Relaxed point defects in SrCaSn (Pnma)

Each is one defect in a periodic cell, named by the atoms that it adds and removes. Nearby atoms may have rearranged, and its site needn't be the most stable one. Unless it was free, the lattice is the bulk crystal's, which may come from another functional.

One Sn vacancy (Ca16Sn15Sr16, charge +1, atomic moments summing to 0.2 μB), loosely relaxed in r2SCAN+rVV10:
47
Lattice="-8.3995 0 9.5592 -8.3995 0 -9.5592 -8.3995 -10.3079 0" pbc="T T T"
Ca -15.439 -9.052 -8.8
Sr -12.7 -6.316 -7.888
Sr -8.637 -1.383 -6.601
Sn -14.566 -3.932 -5.813
Ca -11.351 -3.89 -5.453
Ca -5.482 -1.12 -4.15
Ca -13.857 -6.572 -4.077
Ca -13.835 -1.307 -4.105
Sn -10.586 -1.294 -3.766
Sn -10.623 -6.466 -3.749
Sr -16.613 -9.009 -2.97
Sr -16.614 -3.886 -3.034
Sr -8.209 -3.843 -3.035
Sr -20.843 -9.018 -1.762
Sr -12.434 -3.921 -1.763
Sr -12.417 -9.021 -1.692
Sn -14.81 -1.296 -1.06
Sn -6.444 -1.263 -1.052
Sn -14.841 -6.452 -1.014
Sn -6.399 -6.452 -1.017
Ca -9.62 -6.464 -0.697
Ca -18.06 -6.431 -0.689
Ca -9.671 -1.301 -0.687
Ca -15.583 -9.023 0.708
Ca -15.534 -3.866 0.683
Ca -7.147 -3.859 0.677
Sn -18.846 -9.024 1.049
Sn -10.376 -3.895 1.035
Sn -18.768 -3.849 1.022
Sn -10.284 -9.027 1.09
Sr -12.727 -1.404 1.661
Sr -4.369 -1.281 1.742
Sr -12.771 -6.457 1.752
Sr -16.97 -6.429 3.041
Sr -8.667 -6.341 2.977
Sr -8.582 -1.301 3.043
Sn -14.572 -9.02 3.75
Sn -14.581 -3.808 3.775
Ca -19.816 -9.025 4.118
Ca -11.338 -9.025 4.101
Ca -11.381 -3.842 4.107
Ca -13.851 -6.431 5.473
Sn -10.606 -6.449 5.797
Sn -10.643 -1.281 5.811
Sr -16.602 -9.026 6.532
Sr -12.434 -3.803 7.783
Ca -9.612 -1.275 8.859

One interstitial Sn atom (Ca16Sn17Sr16, charge +2), relaxed in r2SCAN+rVV10:
49
Lattice="-8.3995 0 9.5592 -8.3995 0 -9.5592 -8.3995 -10.3079 0" pbc="T T T"
Ca -15.633 -8.973 -8.917
Sr -12.783 -6.467 -7.846
Sr -8.602 -1.283 -6.593
Sn -14.601 -9.015 -5.819
Sn -14.575 -3.881 -5.804
Ca -11.349 -3.884 -5.531
Ca -13.861 -6.465 -4.113
Ca -13.867 -1.306 -4.102
Ca -5.421 -1.283 -4.111
Sn -10.594 -6.43 -3.781
Sn -10.603 -1.357 -3.762
Sr -16.641 -9.078 -3.057
Sr -16.629 -3.894 -3.075
Sr -8.208 -3.894 -3.063
Sr -12.459 -3.894 -1.937
Sr -12.439 -9.061 -1.794
Sr -20.824 -9.02 -1.769
Sn -6.464 -6.44 -1.091
Sn -6.449 -1.336 -1.08
Sn -14.825 -6.479 -1.048
Sn -14.852 -1.253 -1.032
Ca -18.076 -6.468 -0.734
Ca -9.705 -6.493 -0.72
Ca -9.686 -1.302 -0.711
Ca -15.612 -9.102 0.627
Ca -15.771 -3.872 0.56
Ca -7.024 -3.896 0.683
Sn -10.384 -9.084 1.023
Sn -18.757 -9.013 1.008
Sn -18.871 -3.897 0.983
Sn -10.137 -3.904 1.112
Sn -12.912 -3.882 1.173
Sr -4.389 -1.313 1.73
Sr -12.846 -6.956 1.786
Sr -12.824 -0.806 1.792
Sr -16.999 -6.489 2.951
Sr -8.557 -1.281 3.046
Sr -8.565 -6.489 3.076
Sn -14.596 -9.078 3.721
Sn -14.524 -3.877 3.661
Ca -11.305 -9.105 4.129
Ca -19.689 -8.98 4.126
Ca -11.294 -3.887 4.128
Ca -13.833 -6.499 5.445
Sn -10.641 -6.499 5.804
Sn -10.621 -1.289 5.788
Sr -16.63 -9.013 6.493
Sr -12.431 -3.897 7.774
Ca -9.695 -1.308 8.825

One interstitial Sn atom (Ca16Sn17Sr16, charge +4), relaxed in r2SCAN+rVV10:
49
Lattice="-8.3995 0 9.5592 -8.3995 0 -9.5592 -8.3995 -10.3079 0" pbc="T T T"
Ca -15.409 -9.031 -8.784
Sr -12.746 -6.51 -7.772
Sr -8.511 -1.295 -6.433
Sn -14.48 -9.01 -5.751
Sn -14.534 -3.825 -5.79
Ca -11.256 -3.855 -5.449
Ca -13.867 -6.345 -4.131
Ca -13.795 -1.297 -4.019
Ca -5.415 -1.288 -4.024
Sn -10.548 -6.405 -3.725
Sn -10.592 -1.306 -3.703
Sr -16.58 -9.031 -3.026
Sr -8.172 -3.862 -3.015
Sr -16.634 -3.865 -2.935
Sr -12.486 -8.588 -1.895
Sr -20.706 -8.962 -1.743
Sr -12.302 -3.936 -1.736
Sn -6.381 -6.524 -1.006
Sn -14.793 -6.365 -1.004
Sn -6.39 -1.284 -0.983
Sn -14.474 -1.289 -0.94
Ca -3.33 -1.294 -0.845
Ca -17.947 -6.485 -0.669
Ca -9.535 -6.42 -0.66
Ca -9.613 -1.296 -0.65
Sn -17.233 -1.302 -0.514
Ca -15.467 -9.009 0.694
Ca -7.054 -3.891 0.693
Ca -15.409 -3.865 0.77
Sn -10.314 -9.262 0.873
Sn -18.717 -3.662 0.858
Sn -18.714 -9.012 1.083
Sn -10.297 -3.904 1.081
Sr -12.746 -6.411 1.792
Sr -12.639 -1.298 1.877
Sr -4.543 -1.298 2.121
Sr -8.507 -1.302 3.039
Sr -16.869 -6.48 3.081
Sr -8.47 -6.408 3.089
Sn -14.541 -9.068 3.769
Sn -14.481 -3.867 3.809
Ca -11.254 -9.06 4.112
Ca -19.648 -8.973 4.132
Ca -11.253 -3.937 4.125
Ca -13.87 -6.559 5.427
Sn -10.562 -6.506 5.821
Sn -10.527 -1.311 5.904
Sr -16.621 -9.048 6.63
Sr -12.478 -4.297 7.639

One interstitial Sn atom (Ca16Sn17Sr16, charge -2), relaxed in r2SCAN+rVV10:
49
Lattice="-8.3995 0 9.5592 -8.3995 0 -9.5592 -8.3995 -10.3079 0" pbc="T T T"
Ca -15.545 -9.048 -8.917
Sr -12.803 -6.471 -7.776
Sr -8.624 -1.351 -6.561
Sn -14.63 -9.049 -5.884
Sn -14.646 -3.901 -5.869
Ca -11.294 -4.21 -5.293
Sn -9.213 -6.468 -4.247
Ca -13.813 -1.38 -4.193
Ca -5.405 -1.254 -4.179
Ca -14.411 -6.484 -4.075
Sn -10.652 -1.364 -3.799
Sr -16.732 -9.132 -3.062
Sr -16.735 -3.822 -3.062
Sr -8.135 -3.69 -3.092
Sn -11.693 -6.503 -2.979
Sr -20.87 -9.031 -1.844
Sr -12.551 -9.193 -1.576
Sr -12.561 -3.775 -1.64
Sn -6.462 -1.371 -1.09
Sn -14.851 -1.28 -1.109
Sn -6.29 -6.461 -1.003
Sn -15.072 -6.483 -0.929
Ca -9.517 -6.479 -0.86
Ca -18.245 -6.471 -0.794
Ca -9.739 -1.345 -0.702
Ca -15.617 -9.164 0.613
Ca -15.576 -3.797 0.62
Ca -7.168 -3.908 0.657
Sn -18.849 -9.071 0.986
Sn -10.324 -9.06 1.011
Sn -18.821 -3.887 0.996
Sn -10.361 -3.901 1
Sr -12.694 -6.473 1.538
Sr -4.365 -1.448 1.798
Sr -12.762 -1.218 1.791
Sr -16.731 -6.479 2.453
Sr -8.661 -6.484 2.893
Sr -8.631 -1.294 2.996
Sn -14.5 -9.173 3.591
Sn -14.492 -3.771 3.615
Ca -11.374 -9.056 4.014
Ca -11.372 -3.911 4.024
Ca -19.697 -8.768 4.281
Ca -14.221 -6.478 5.347
Sn -10.68 -6.492 5.715
Sn -10.645 -1.301 5.779
Sr -16.537 -9.249 6.462
Sr -12.474 -3.91 7.722
Ca -9.702 -1.306 8.86

One interstitial Sn atom (Ca16Sn17Sr16, charge -4), loosely relaxed in r2SCAN+rVV10:
49
Lattice="-8.3995 0 9.5592 -8.3995 0 -9.5592 -8.3995 -10.3079 0" pbc="T T T"
Ca -15.497 -8.96 -8.956
Sr -12.836 -6.397 -7.843
Sr -8.506 -1.3 -6.644
Sn -14.61 -9.041 -5.912
Sn -14.415 -3.913 -5.698
Ca -11.18 -3.966 -5.52
Ca -13.794 -6.626 -4.137
Ca -13.419 -1.308 -4.087
Ca -5.515 -1.291 -4.146
Sn -10.39 -1.313 -3.98
Sn -10.611 -6.581 -3.851
Sr -16.593 -9.031 -2.978
Sr -16.634 -4.044 -2.973
Sr -8.206 -3.886 -2.984
Sr -20.967 -8.813 -1.964
Sr -12.561 -4.1 -1.937
Sr -12.479 -9.129 -1.657
Sn -14.854 -1.308 -1.301
Sn -6.528 -1.29 -1.144
Sn -14.916 -6.63 -0.997
Sn -6.509 -6.277 -1.032
Ca -9.935 -1.28 -0.934
Ca -18.146 -6.437 -0.787
Ca -9.712 -6.457 -0.736
Ca -15.5 -3.955 0.629
Sn -19.145 -8.837 0.743
Sn -10.737 -3.985 0.725
Ca -15.937 -9.463 0.956
Sn -10.296 -9.032 1.003
Sn -18.697 -3.897 1.025
Ca -7.562 -3.39 0.961
Sr -12.983 -1.3 1.505
Sr -12.794 -6.495 1.738
Sr -4.286 -1.281 1.747
Sn -9.85 -1.195 2.08
Sr -16.972 -6.609 2.968
Sr -8.543 -6.332 2.963
Sn -14.591 -3.841 3.655
Sn -14.355 -8.965 3.872
Ca -19.648 -9.331 3.98
Ca -11.152 -8.938 4.044
Ca -11.2 -3.557 3.951
Sr -8.009 -1.254 4.482
Ca -13.775 -6.276 5.411
Sn -10.606 -6.331 5.676
Sn -10.847 -1.298 6.221
Sr -16.678 -8.808 6.588
Sr -12.5 -3.765 7.888
Ca -9.549 -1.315 8.926

One interstitial Sn atom (Ca16Sn17Sr16, charge +1, atomic moments summing to 0.4 μB), relaxed in r2SCAN+rVV10:
49
Lattice="-8.3995 0 9.5592 -8.3995 0 -9.5592 -8.3995 -10.3079 0" pbc="T T T"
Ca -15.645 -8.979 -8.934
Sr -12.787 -6.468 -7.842
Sr -8.599 -1.289 -6.592
Sn -14.605 -8.997 -5.835
Sn -14.563 -3.881 -5.803
Ca -11.351 -3.886 -5.513
Ca -13.85 -6.463 -4.112
Ca -13.866 -1.308 -4.103
Ca -5.435 -1.269 -4.123
Sn -10.593 -6.436 -3.772
Sn -10.606 -1.354 -3.756
Sr -16.636 -9.063 -3.063
Sr -16.63 -3.892 -3.082
Sr -8.205 -3.891 -3.064
Sr -12.449 -9.055 -1.792
Sr -20.842 -9.026 -1.778
Sr -12.5 -3.891 -1.85
Sn -14.869 -6.529 -1.1
Sn -6.45 -6.441 -1.094
Sn -6.442 -1.337 -1.087
Sn -14.889 -1.217 -1.086
Ca -18.07 -6.467 -0.741
Ca -9.684 -6.48 -0.707
Ca -9.683 -1.318 -0.7
Ca -15.685 -3.877 0.545
Ca -15.619 -9.098 0.614
Ca -7.015 -3.896 0.687
Sn -10.393 -9.089 1.022
Sn -18.769 -9.011 1.007
Sn -18.839 -3.896 0.988
Sn -10.055 -3.907 1.15
Sn -12.835 -3.88 1.295
Sr -12.865 -6.953 1.735
Sr -4.389 -1.31 1.723
Sr -12.867 -0.809 1.738
Sr -16.993 -6.483 2.956
Sr -8.561 -6.481 3.073
Sr -8.557 -1.293 3.051
Sn -14.604 -9.084 3.711
Sn -14.564 -3.874 3.705
Ca -11.321 -9.098 4.12
Ca -19.703 -8.988 4.115
Ca -11.29 -3.885 4.149
Ca -13.847 -6.504 5.433
Sn -10.654 -6.498 5.796
Sn -10.634 -1.286 5.788
Sr -16.628 -9.027 6.489
Sr -12.436 -3.895 7.773
Ca -9.683 -1.307 8.821

One interstitial Sn atom (Ca16Sn17Sr16, charge +3, atomic moments summing to 0.4 μB), relaxed in r2SCAN+rVV10:
49
Lattice="-8.3995 0 9.5592 -8.3995 0 -9.5592 -8.3995 -10.3079 0" pbc="T T T"
Ca -15.371 -9.035 -8.752
Sr -12.743 -6.476 -7.765
Sr -8.504 -1.292 -6.376
Sn -14.537 -3.816 -5.807
Sn -14.517 -8.973 -5.722
Ca -11.257 -3.858 -5.444
Ca -13.908 -6.307 -4.109
Ca -13.777 -1.303 -4.052
Ca -5.422 -1.292 -4.064
Sn -10.571 -6.415 -3.724
Sn -10.589 -1.309 -3.682
Sr -16.597 -9.013 -3.009
Sr -8.197 -3.888 -3.001
Sr -16.698 -3.721 -2.896
Sr -12.529 -8.6 -1.917
Sr -20.703 -8.96 -1.724
Sr -12.298 -3.942 -1.722
Sn -6.386 -6.527 -0.99
Sn -14.795 -6.36 -0.985
Sn -6.322 -1.279 -0.998
Ca -3.164 -1.289 -0.983
Sn -14.402 -1.293 -0.944
Ca -9.537 -6.462 -0.673
Ca -17.946 -6.449 -0.673
Ca -9.59 -1.297 -0.648
Sn -17.138 -1.299 -0.303
Ca -15.476 -9.011 0.699
Ca -7.068 -3.882 0.692
Ca -15.366 -3.865 0.811
Sn -10.306 -9.247 0.914
Sn -18.7 -3.669 0.887
Sn -10.291 -3.925 1.049
Sn -18.705 -8.993 1.065
Sr -12.73 -6.432 1.798
Sr -12.582 -1.296 1.922
Sr -4.505 -1.297 2.039
Sr -8.518 -1.298 3.01
Sr -16.89 -6.497 3.088
Sr -8.487 -6.398 3.081
Sn -14.537 -9.081 3.757
Sn -14.519 -3.91 3.84
Ca -11.259 -9.057 4.124
Ca -19.689 -8.952 4.107
Ca -11.285 -3.954 4.092
Ca -13.9 -6.593 5.446
Sn -10.619 -1.312 5.66
Sn -10.575 -6.495 5.826
Sr -16.681 -9.191 6.661
Sr -12.523 -4.281 7.616

One interstitial Sn atom (Ca16Sn17Sr16, charge -1, atomic moments summing to 0.4 μB), relaxed in r2SCAN+rVV10:
49
Lattice="-8.3995 0 9.5592 -8.3995 0 -9.5592 -8.3995 -10.3079 0" pbc="T T T"
Ca -15.572 -9.049 -8.92
Sr -12.845 -6.479 -7.793
Sr -8.615 -1.34 -6.562
Sn -14.632 -9.042 -5.887
Sn -14.636 -3.907 -5.875
Ca -11.266 -4.14 -5.328
Sn -9.096 -6.488 -4.161
Ca -13.808 -1.386 -4.196
Ca -5.408 -1.255 -4.183
Ca -14.414 -6.486 -4.076
Sn -10.647 -1.356 -3.784
Sn -11.64 -6.482 -3.164
Sr -16.729 -9.134 -3.065
Sr -16.731 -3.819 -3.066
Sr -8.12 -3.642 -3.071
Sr -20.876 -9.032 -1.841
Sr -12.559 -9.166 -1.626
Sr -12.563 -3.783 -1.65
Sn -6.372 -6.465 -1.055
Sn -6.455 -1.356 -1.089
Sn -14.852 -1.293 -1.099
Sn -15.02 -6.48 -0.928
Ca -18.208 -6.475 -0.795
Ca -9.594 -6.474 -0.803
Ca -9.736 -1.329 -0.687
Ca -15.595 -9.161 0.624
Ca -15.571 -3.801 0.63
Ca -7.179 -3.903 0.65
Sn -18.843 -9.051 1.002
Sn -10.362 -9.051 0.997
Sn -18.827 -3.913 1.007
Sn -10.382 -3.903 0.996
Sr -12.742 -6.476 1.641
Sr -4.382 -1.44 1.776
Sr -12.781 -1.219 1.772
Sr -16.738 -6.484 2.48
Sr -8.666 -6.476 2.912
Sr -8.617 -1.311 2.999
Sn -14.506 -9.173 3.602
Sn -14.505 -3.773 3.618
Ca -11.376 -9.065 4.022
Ca -11.38 -3.898 4.029
Ca -19.678 -8.825 4.248
Ca -14.172 -6.476 5.338
Sn -10.688 -6.49 5.721
Sn -10.648 -1.307 5.786
Sr -16.51 -9.324 6.479
Sr -12.48 -3.917 7.722
Ca -9.721 -1.319 8.87

One interstitial Sn atom (Ca16Sn17Sr16, charge -3, atomic moments summing to 0.2 μB), loosely relaxed in r2SCAN+rVV10:
49
Lattice="-8.3995 0 9.5592 -8.3995 0 -9.5592 -8.3995 -10.3079 0" pbc="T T T"
Ca -15.498 -8.967 -8.946
Sr -12.829 -6.389 -7.814
Sr -8.516 -1.299 -6.641
Sn -14.604 -9.028 -5.897
Sn -14.412 -3.91 -5.712
Ca -11.182 -3.959 -5.521
Ca -5.519 -1.296 -4.154
Ca -13.791 -6.604 -4.13
Ca -13.424 -1.31 -4.096
Sn -10.402 -1.312 -3.992
Sn -10.617 -6.556 -3.826
Sr -16.597 -9.024 -2.995
Sr -16.656 -4.046 -2.976
Sr -8.21 -3.886 -2.988
Sr -20.955 -8.819 -1.966
Sr -12.553 -4.087 -1.924
Sr -12.472 -9.12 -1.675
Sn -14.854 -1.302 -1.302
Sn -6.53 -1.287 -1.158
Sn -14.911 -6.625 -1.006
Sn -6.487 -6.286 -1.015
Ca -9.923 -1.288 -0.965
Ca -18.133 -6.451 -0.769
Ca -9.692 -6.452 -0.732
Ca -15.505 -3.946 0.624
Sn -10.71 -3.974 0.744
Sn -19.131 -8.871 0.765
Ca -15.921 -9.465 0.934
Sn -10.29 -9.022 1.005
Sn -18.705 -3.906 1.018
Ca -7.537 -3.383 0.954
Sr -13.014 -1.301 1.507
Sr -12.81 -6.499 1.736
Sr -4.284 -1.278 1.75
Sn -9.885 -1.213 2.036
Sr -16.966 -6.615 2.99
Sr -8.55 -6.325 2.97
Sn -14.588 -3.849 3.649
Sn -14.353 -8.967 3.864
Ca -19.639 -9.333 4.01
Ca -11.152 -8.941 4.043
Ca -11.215 -3.566 3.967
Sr -8.033 -1.255 4.44
Ca -13.773 -6.277 5.413
Sn -10.606 -6.342 5.701
Sn -10.843 -1.308 6.222
Sr -16.692 -8.824 6.57
Sr -12.502 -3.755 7.894
Ca -9.548 -1.306 8.933

One interstitial Sr atom (Ca16Sn16Sr17, charge +2), relaxed in r2SCAN+rVV10:
49
Lattice="-8.3995 0 9.5592 -8.3995 0 -9.5592 -8.3995 -10.3079 0" pbc="T T T"
Ca -15.586 -8.996 -8.884
Sr -12.792 -6.488 -7.794
Sr -8.521 -1.179 -6.501
Sn -14.554 -8.969 -5.779
Sn -14.519 -3.857 -5.735
Ca -11.252 -3.866 -5.611
Ca -13.863 -6.441 -4.056
Ca -13.864 -1.288 -4.052
Ca -5.442 -1.262 -4.073
Sn -10.56 -6.414 -3.753
Sn -10.559 -1.332 -3.752
Sr -16.614 -9.02 -3.015
Sr -16.616 -3.87 -3.034
Sr -8.167 -3.866 -3.006
Sr -12.192 -3.872 -2.249
Sr -20.83 -9.04 -1.726
Sr -12.427 -8.992 -1.728
Sn -6.419 -6.471 -1.055
Sn -6.421 -1.25 -1.041
Sn -14.79 -6.335 -0.909
Sn -14.8 -1.368 -0.899
Ca -18.148 -6.464 -0.739
Ca -9.652 -6.453 -0.664
Ca -9.66 -1.289 -0.657
Ca -15.576 -9.031 0.675
Ca -16.192 -3.867 0.74
Sr -13.272 -3.852 0.746
Ca -6.964 -3.868 0.703
Sn -19.127 -3.878 0.904
Sn -10.342 -9.082 1.06
Sn -18.738 -8.98 1.061
Sn -10.18 -3.882 1.053
Sr -4.398 -1.252 1.775
Sr -12.682 -6.888 1.927
Sr -12.701 -0.84 1.944
Sr -16.917 -6.547 3.05
Sr -8.53 -1.31 3.046
Sr -8.527 -6.42 3.056
Sn -14.61 -3.851 3.699
Sn -14.563 -9.062 3.772
Ca -11.325 -3.864 4.08
Ca -11.266 -9.102 4.181
Ca -19.655 -8.942 4.182
Ca -13.843 -6.471 5.472
Sn -10.624 -6.466 5.774
Sn -10.623 -1.284 5.777
Sr -16.607 -9.024 6.549
Sr -12.474 -3.873 7.705
Ca -9.756 -1.277 8.822

Sn in place of one Sr atom (Ca16Sn17Sr15, charge -2), relaxed in r2SCAN+rVV10:
48
Lattice="-8.3995 0 9.5592 -8.3995 0 -9.5592 -8.3995 -10.3079 0" pbc="T T T"
Ca -15.517 -9.017 -8.917
Sr -12.692 -6.521 -7.84
Sr -8.554 -0.99 -6.319
Sn -14.348 -9.013 -5.982
Sn -14.577 -3.94 -5.729
Ca -11.31 -3.918 -5.496
Ca -13.963 -1.281 -4.114
Ca -13.911 -6.568 -4.009
Ca -5.51 -1.159 -4.011
Sn -10.789 -1.323 -3.775
Sn -10.595 -6.438 -3.706
Sn -17.437 -9.025 -3.512
Sr -16.623 -3.855 -2.964
Sr -8.218 -3.885 -2.974
Sr -20.787 -9.019 -1.723
Sr -12.379 -9.012 -1.698
Sr -12.42 -3.795 -1.733
Sn -6.446 -6.459 -1.057
Sn -14.841 -1.264 -1.048
Ca -17.855 -6.743 -0.903
Sn -14.666 -6.281 -0.907
Sn -6.25 -1.44 -0.919
Ca -9.447 -0.998 -0.904
Ca -9.667 -6.406 -0.627
Ca -15.477 -9.024 0.471
Ca -7.146 -3.961 0.777
Ca -15.561 -3.764 0.778
Sn -10.362 -9.026 1.043
Sn -18.754 -3.995 0.972
Sn -10.336 -3.738 0.979
Sn -18.717 -9.019 1.124
Sr -12.705 -1.219 1.73
Sr -12.747 -6.337 1.79
Sr -4.352 -1.392 1.796
Sr -16.966 -6.49 2.923
Sr -8.566 -1.251 2.918
Sr -8.554 -6.743 3.249
Sn -14.646 -9.015 3.688
Sn -14.574 -3.784 3.823
Ca -11.486 -9.025 4.004
Ca -11.3 -3.817 4.058
Ca -19.672 -9.02 4.155
Ca -13.961 -6.449 5.44
Sn -10.797 -6.417 5.792
Sn -10.592 -1.306 5.84
Sr -16.634 -9.021 6.552
Sr -12.421 -3.938 7.805
Ca -9.672 -1.321 8.931

Sn in place of one Sr atom (Ca16Sn17Sr15, charge -4), relaxed in r2SCAN+rVV10:
48
Lattice="-8.3995 0 9.5592 -8.3995 0 -9.5592 -8.3995 -10.3079 0" pbc="T T T"
Ca -15.592 -9.062 -8.895
Sr -12.729 -6.592 -7.869
Sr -8.58 -1.013 -6.216
Sn -14.314 -9.105 -6.063
Sn -14.641 -4.005 -5.783
Ca -11.433 -4.093 -5.483
Ca -13.998 -1.389 -4.1
Ca -14.123 -6.686 -3.961
Ca -5.481 -1.177 -4.021
Sn -10.921 -1.568 -3.829
Sn -17.055 -8.248 -3.678
Sn -10.623 -6.54 -3.683
Sr -16.692 -4.004 -3.035
Sr -8.354 -3.875 -2.926
Sr -20.824 -8.995 -1.784
Sr -12.373 -9.027 -1.686
Sr -12.405 -3.811 -1.699
Ca -9.151 -0.407 -1.525
Sn -6.512 -6.489 -1.015
Sn -14.875 -1.284 -1.045
Ca -17.739 -6.733 -0.915
Sn -6.18 -1.4 -0.886
Sn -14.541 -6.265 -0.752
Ca -9.744 -6.461 -0.596
Ca -15.33 -8.999 0.632
Ca -7.168 -3.937 0.731
Ca -15.545 -3.77 0.807
Sn -18.644 -9.037 1.045
Sn -18.761 -4.043 0.996
Sn -10.336 -3.817 1.023
Sn -10.411 -9.086 1.116
Sr -12.635 -1.221 1.601
Sr -4.287 -1.413 1.904
Sr -12.692 -6.361 1.952
Sr -8.581 -1.301 2.81
Sr -16.968 -6.486 2.924
Sr -8.567 -6.584 3.138
Sn -14.607 -9.049 3.774
Sn -14.649 -3.78 3.885
Ca -19.663 -9.059 4.103
Ca -11.383 -3.751 4.057
Ca -11.323 -9.06 4.256
Ca -14.06 -6.445 5.483
Sn -10.947 -6.29 5.81
Sn -10.568 -1.304 5.842
Sr -16.66 -9.078 6.556
Sr -12.438 -3.945 7.823
Ca -9.699 -1.374 8.951

Sn in place of one Sr atom (Ca16Sn17Sr15, charge -1, atomic moments summing to 0.4 μB), relaxed in r2SCAN+rVV10:
48
Lattice="-8.3995 0 9.5592 -8.3995 0 -9.5592 -8.3995 -10.3079 0" pbc="T T T"
Ca -15.532 -9.017 -8.909
Sr -12.723 -6.474 -7.817
Sr -8.563 -1.152 -6.444
Sn -14.515 -9.013 -5.882
Sn -14.558 -3.899 -5.744
Ca -11.313 -3.907 -5.488
Ca -13.901 -1.26 -4.107
Ca -13.939 -6.523 -4.002
Ca -5.545 -1.205 -4.004
Sn -10.68 -1.292 -3.791
Sn -10.628 -6.445 -3.716
Sn -17.221 -9.02 -3.377
Sr -8.207 -3.91 -2.988
Sr -16.612 -3.833 -2.985
Sr -20.777 -9.021 -1.732
Sr -12.414 -9.013 -1.7
Sr -12.413 -3.814 -1.723
Sn -6.429 -6.456 -1.051
Sn -14.831 -1.266 -1.045
Sn -14.691 -6.302 -0.923
Sn -6.273 -1.422 -0.931
Ca -17.895 -6.658 -0.837
Ca -9.483 -1.082 -0.845
Ca -9.665 -6.419 -0.652
Ca -15.544 -9.023 0.447
Ca -7.132 -3.923 0.75
Ca -15.553 -3.803 0.748
Sn -10.354 -9.025 1.034
Sn -18.75 -3.962 0.995
Sn -10.332 -3.773 0.998
Sn -18.791 -9.021 1.127
Sr -12.729 -1.262 1.745
Sr -12.755 -6.387 1.77
Sr -4.352 -1.345 1.779
Sr -16.977 -6.496 2.958
Sr -8.578 -1.243 2.955
Sr -8.558 -6.575 3.123
Sn -14.605 -9.015 3.674
Sn -14.572 -3.823 3.805
Ca -11.404 -9.02 4.026
Ca -11.317 -3.829 4.061
Ca -19.746 -9.022 4.17
Ca -13.905 -6.469 5.446
Sn -10.694 -6.442 5.776
Sn -10.628 -1.306 5.827
Sr -16.633 -9.025 6.529
Sr -12.412 -3.918 7.816
Ca -9.677 -1.31 8.904

Sn in place of one Sr atom (Ca16Sn17Sr15, charge -3, atomic moments summing to 0.4 μB), relaxed in r2SCAN+rVV10:
48
Lattice="-8.3995 0 9.5592 -8.3995 0 -9.5592 -8.3995 -10.3079 0" pbc="T T T"
Ca -15.61 -9.058 -8.877
Sr -12.761 -6.561 -7.857
Sr -8.577 -1.197 -6.352
Sn -14.441 -9.088 -5.98
Sn -14.621 -3.959 -5.806
Ca -11.418 -4.062 -5.497
Ca -13.971 -1.37 -4.107
Ca -13.993 -6.58 -4.012
Ca -5.537 -1.204 -4.015
Sn -10.864 -1.534 -3.853
Sn -10.628 -6.536 -3.698
Sn -16.798 -8.127 -3.516
Sr -16.661 -4.018 -3.045
Sr -8.337 -3.901 -2.94
Sr -20.87 -9.017 -1.762
Sr -12.396 -9.039 -1.693
Sr -12.383 -3.796 -1.698
Ca -9.163 -0.438 -1.501
Sn -6.501 -6.49 -1.019
Sn -14.875 -1.289 -1.038
Sn -6.197 -1.397 -0.889
Ca -17.854 -6.659 -0.816
Sn -14.595 -6.303 -0.835
Ca -9.734 -6.476 -0.607
Ca -15.392 -9 0.611
Ca -7.176 -3.917 0.717
Ca -15.535 -3.817 0.768
Sn -18.755 -4.012 1.007
Sn -10.352 -3.839 1.03
Sn -10.407 -9.086 1.115
Sn -18.706 -9.048 1.056
Sr -12.674 -1.254 1.642
Sr -12.711 -6.412 1.903
Sr -4.316 -1.376 1.903
Sr -8.591 -1.304 2.831
Sr -16.97 -6.499 2.972
Sr -8.547 -6.524 3.157
Sn -14.578 -9.044 3.754
Sn -14.644 -3.822 3.858
Ca -19.726 -9.066 4.107
Ca -11.391 -3.778 4.066
Ca -11.252 -9.06 4.27
Ca -14.01 -6.465 5.486
Sn -10.889 -6.324 5.824
Sn -10.602 -1.308 5.83
Sr -16.658 -9.077 6.537
Sr -12.434 -3.927 7.824
Ca -9.702 -1.363 8.921

Sn in place of one Ca atom (Ca15Sn17Sr16, charge -2), relaxed in r2SCAN+rVV10:
48
Lattice="-8.3995 0 9.5592 -8.3995 0 -9.5592 -8.3995 -10.3079 0" pbc="T T T"
Sn -15.828 -9.045 -9.387
Sr -12.953 -6.667 -7.825
Sr -8.51 -1.059 -6.582
Sn -14.573 -3.903 -5.817
Sn -14.48 -9.01 -5.541
Ca -11.323 -3.891 -5.519
Ca -13.822 -1.324 -4.149
Ca -13.828 -6.41 -4.029
Ca -5.434 -1.318 -4.041
Sn -10.577 -6.425 -3.724
Sn -10.605 -1.321 -3.742
Sr -16.604 -9.009 -2.968
Sr -16.633 -3.867 -3.024
Sr -8.219 -3.868 -3.017
Sr -20.911 -9.018 -1.7
Sr -12.478 -9.018 -1.742
Sr -12.378 -3.902 -1.725
Sn -14.782 -1.367 -1.151
Sn -6.337 -6.353 -1.117
Sn -14.855 -6.437 -0.982
Sn -6.449 -1.29 -0.985
Ca -9.547 -6.6 -0.684
Ca -18.091 -6.432 -0.672
Ca -9.687 -1.301 -0.662
Ca -15.543 -9.017 0.709
Ca -7.137 -3.88 0.701
Ca -15.535 -3.845 0.686
Sn -10.342 -3.929 0.99
Sn -18.742 -3.819 1.008
Sn -18.782 -9.025 1.054
Sn -10.553 -9.034 1.172
Sr -12.749 -6.442 1.739
Sr -4.354 -1.292 1.746
Sr -13.002 -1.03 1.717
Sr -8.479 -6.683 2.97
Sr -16.969 -6.421 3.005
Sr -8.58 -1.303 3.018
Sn -14.583 -9.007 3.73
Sn -14.574 -3.819 3.716
Ca -11.326 -3.838 4.023
Ca -19.714 -9.02 4.165
Ca -11.4 -9.02 4.211
Ca -13.833 -6.389 5.427
Sn -10.6 -6.418 5.798
Sn -10.59 -1.319 5.831
Sr -16.558 -9.011 6.468
Sr -12.373 -3.817 7.83
Ca -9.583 -1.151 8.872
